Relaxed crystal structures

La2SnSe (I41/amd), relaxed in r2SCAN+rVV10:
{"group": "I4_1/amd", "origin": 2, "cell": {"a": 6.349, "c": 12.706}, "sites": [["La", "8e", 0, 0.25, 0.1292], ["Sn", "4a", 0, 0.75, 0.125], ["Se", "4b", 0, 0.25, 0.375]]}

Cu2MgSnTe4 (I-42m), relaxed in r2SCAN+rVV10:
{"group": "I-42m", "cell": {"a": 6.208, "c": 12.273}, "sites": [["Cu", "4d", 0, 0.5, 0.25], ["Mg", "2a", 0, 0, 0], ["Sn", "2b", 0, 0, 0.5], ["Te", "8i", 0.2495, 0.2495, 0.1407]]}

Ag2HgSnSe3S (Cm), relaxed in r2SCAN+rVV10:
{"group": "Cm", "cell": {"a": 8.329, "b": 8.429, "c": 7.355, "beta": 124.21}, "sites": [["Ag", "4b", 0, 0.229, 0], ["Hg", "2a", 0.5317, 0, 0.4831], ["Sn", "2a", 1.0213, 0, 0.4846], ["Se", "2a", 0.649, 0, 0.2166], ["Se", "4b", 0.1244, 0.2421, 0.7359], ["S", "2a", 0.1459, 0, 0.2556]]}

Ag2HgSnSe3S (P1), relaxed in r2SCAN+rVV10:
{"group": "P1", "cell": {"a": 5.912, "b": 6.161, "c": 7.173, "alpha": 64.56, "beta": 65.66, "gamma": 90.21}, "sites": [["Ag", "1a", 0, 0, 0], ["Ag", "1a", 0.5461, 0.2048, 0.5747], ["Sn", "1a", 0.413, 0.4921, 0.0223], ["Hg", "1a", 0.1274, 0.7791, 0.4906], ["S", "1a", 0.2802, 0.4204, 0.7713], ["Se", "1a", 0.7651, 0.8812, 0.7876], ["Se", "1a", 0.0074, 0.563, 0.2916], ["Se", "1a", 0.5534, 0.1191, 0.2477]]}

Ag2HgSnSe4 (I-4), no spin, relaxed in r2SCAN+rVV10:
{"group": "I-4", "cell": {"a": 6.108, "c": 11.909}, "sites": [["Ag", "2a", 0, 0, 0], ["Ag", "2c", 0, 0.5, 0.25], ["Sn", "2b", 0, 0, 0.5], ["Hg", "2d", 0, 0.5, 0.75], ["Se", "8g", 0.2592, 0.2528, 0.8778]]}
